Computed properties of HgInSbSe (R3m)

HgInSbSe was built from CdInSbSe (R3m; itself a constructed crystal) by replacing Cd by Hg.

The geometry is from PBEsol (VASP, 450 eV cutoff) under symmetry constraints. Values from the machine-learned potential SevenNet-l3i5, r2SCAN (VASP) and rMS-RPBEl (VASP) follow a separate relaxation.

Computing times, on virtual CPUs of a shared Intel Xeon server
Method | k-points | One run
PBEsol (VASP) | 9×9×9 | 64 s on 1 CPU
r2SCAN (VASP) | 9×9×9 | 2.9 min on 1 CPU
rMS-RPBEl (VASP) | 9×9×9 | 3.9 min on 2 CPUs
HSE06 (VASP) | 8×8×8 | 9.4 min on 16 CPUs
HSEsol (VASP) | 5×5×5 | 5 min on 12 CPUs
SevenNet-l3i5 | n/a | under 1 s on 1 CPU
One run is the wall time to compute the 4-atom cell from scratch, at fixed geometry with those k-points, plus any analysis of its bands, orbitals and charges, which differs between methods. HSE06 (VASP) takes its exact exchange from every second k-point along each axis.

rMS-RPBEl is a regularised meta-GGA “made simple”, meant for molecules on metals.

data_HgInSbSe
_symmetry_space_group_name_H-M 'R3m'
_symmetry_Int_Tables_number 160
_cell_length_a 4.513
_cell_length_b 4.513
_cell_length_c 21.749
_cell_angle_alpha 90
_cell_angle_beta 90
_cell_angle_gamma 120
loop_
_atom_site_label
_atom_site_fract_x
_atom_site_fract_y
_atom_site_fract_z
Se1 0 0 0.6211
Hg1 0 0 0.9969
In1 0 0 0.5004
Sb1 0 0 0.1229

In has 3 Sb at 2.78 and 1 Se at 2.63 Å; Hg has 1 Sb at 2.74 and 3 Se at 2.76 Å.

At 0 K, PBEsol finds no imaginary vibration at the zone centre.

Property | PBEsol | SevenNet-l3i5 | r2SCAN | rMS-RPBEl
Formation energy (eV/atom) | −0.157 | −0.234 | n/a | −0.170
Volume per atom (Å³) | 31.96 | 33.98 | 32.69 | 33.30
Bulk modulus (GPa) | 44 | 39 | n/a | n/a
Shear modulus (GPa) | 17 | 13 | n/a | n/a
Debye temperature from elasticity (K) | 169 | 148 | n/a | n/a
Highest TO phonon at Γ (cm⁻¹) | 188 | 189 | n/a | n/a

It has no band gap in PBEsol. It has none in HSE06 either.